Relaxed crystal structures

GdB9 (Pm-3m), relaxed in r2SCAN:
{"group": "Pm-3m", "cell": {"a": 4.507}, "sites": [["Gd", "1a", 0, 0, 0], ["B", "6f", 0.199, 0.5, 0.5], ["B", "3d", 0.5, 0, 0]]}

GdNi3B (Pm-3m), relaxed in r2SCAN:
{"group": "Pm-3m", "cell": {"a": 4.01}, "sites": [["Gd", "1a", 0, 0, 0], ["B", "1b", 0.5, 0.5, 0.5], ["Ni", "3c", 0, 0.5, 0.5]]}

GdCo3B (Pm-3m), relaxed in r2SCAN:
{"group": "Pm-3m", "cell": {"a": 3.952}, "sites": [["Gd", "1a", 0, 0, 0], ["B", "1b", 0.5, 0.5, 0.5], ["Co", "3c", 0, 0.5, 0.5]]}
